Relaxed structures: Im-3m Li(100) on P4/mmm TaRu(110)

5 cells of Li(100) on 4 of TaRu(110), with [001] along [001]; the film is strained by −0.9% and −2.8% in the plane and +3.6% along its normal. The learned potential PET-MAD placed the film on the substrate, for up to three pairs of terminations. DFT then relaxed up to 6 Å on each side of the interface, with the rest of the substrate held and the rest of the film rigid, and the same atoms of each slab alone.

The interface (Li35Ru24Ta24), relaxed in r2SCAN+rVV10:
83
Lattice="3.3781 0 0 0 17.2072 0 0 0 38.4" pbc="T T F"
Ta 0.007 2.152 7.541
Ta 0.007 6.454 7.541
Ta 0.007 10.756 7.541
Ta 0.007 15.057 7.541
Ru 1.7 -0.001 7.739
Ru 1.7 4.301 7.739
Ru 1.7 8.603 7.739
Ru 1.7 12.904 7.739
Ta 0 0 9.705
Ta 0 4.301 9.705
Ta 0 8.603 9.705
Ta 0 12.905 9.705
Ru 1.682 2.15 9.823
Ru 1.682 6.451 9.823
Ru 1.682 10.753 9.823
Ru 1.682 15.055 9.823
Ru 1.689 0.001 11.936
Ta 0 2.15 11.928
Ru 1.689 4.303 11.936
Ta 0 6.452 11.928
Ru 1.689 8.604 11.936
Ta 0 10.754 11.928
Ru 1.689 12.906 11.936
Ta 0 15.056 11.928
Ta 3.378 -0.001 14.106
Ru 1.688 2.152 14.075
Ta 3.377 4.304 14.107
Ru 1.688 6.453 14.075
Ta 3.377 8.601 14.107
Ru 1.688 10.755 14.075
Ta 3.378 12.907 14.106
Ru 1.688 15.057 14.075
Ru 1.69 0 16.228
Ta 0.001 2.151 16.25
Ru 1.69 4.304 16.231
Ru 1.69 8.602 16.231
Ta 0.002 10.754 16.25
Ru 1.69 12.906 16.228
Ta 0.001 6.453 16.253
Ta 0.002 15.056 16.251
Ru 1.689 2.152 18.348
Ru 1.69 10.754 18.348
Ta 0.002 4.306 18.442
Ru 1.689 6.453 18.364
Ta 0.002 8.6 18.442
Ta 0.004 12.912 18.438
Ru 1.691 15.057 18.365
Ta 0.003 17.201 18.438
Li 3.377 2.127 20.492
Li 0.001 10.78 20.492
Li 3.376 6.454 20.551
Li 0.002 15.057 20.568
Li 1.69 4.28 20.789
Li 1.69 8.629 20.789
Li 1.693 12.969 20.752
Li 1.692 17.147 20.753
Li 1.681 1.772 22.88
Li 1.685 11.143 22.88
Li 1.674 6.458 23.133
Li 0.003 4.003 23.329
Li 0.004 8.913 23.33
Li 0.014 13.563 23.432
Li 0.011 16.56 23.432
Li 1.725 1.296 25.65
Li 1.725 4.737 25.65
Li 1.725 8.178 25.65
Li 1.725 11.62 25.65
Li 1.725 15.061 25.65
Li 0.035 3.021 27.395
Li 0.035 6.462 27.395
Li 0.035 9.903 27.395
Li 0.035 13.345 27.395
Li 0.035 16.786 27.395
Li 1.725 1.306 29.15
Li 1.725 4.748 29.15
Li 1.725 8.189 29.15
Li 1.725 11.631 29.15
Li 1.725 15.072 29.15
Li 0.036 3.03 31.058
Li 0.036 6.471 31.058
Li 0.036 9.913 31.058
Li 0.036 13.354 31.058
Li 0.036 16.796 31.058

The strained slab of Im-3m Li(100) alone (Li35), relaxed in r2SCAN+rVV10:
35
Lattice="3.3781 0 0 0 17.2072 0 0 0 24" pbc="T T F"
Li 0.071 3.027 6.593
Li 0.071 6.468 6.593
Li 0.071 9.91 6.593
Li 0.071 13.351 6.593
Li 0.071 16.793 6.593
Li 1.76 1.304 8.5
Li 1.76 4.745 8.5
Li 1.76 8.187 8.5
Li 1.76 11.628 8.5
Li 1.76 15.069 8.5
Li 0.071 3.019 10.257
Li 0.071 6.46 10.257
Li 0.071 9.902 10.257
Li 0.071 13.343 10.257
Li 0.071 16.784 10.257
Li 1.76 1.294 12
Li 1.76 4.735 12
Li 1.76 8.176 12
Li 1.76 11.618 12
Li 1.76 15.059 12
Li 0.07 3.018 13.744
Li 0.07 6.46 13.744
Li 0.07 9.901 13.744
Li 0.07 13.343 13.744
Li 0.07 16.784 13.744
Li 1.76 1.304 15.5
Li 1.76 4.746 15.5
Li 1.76 8.187 15.5
Li 1.76 11.629 15.5
Li 1.76 15.07 15.5
Li 0.071 3.028 17.407
Li 0.071 6.469 17.407
Li 0.071 9.911 17.407
Li 0.071 13.352 17.407
Li 0.071 16.793 17.407
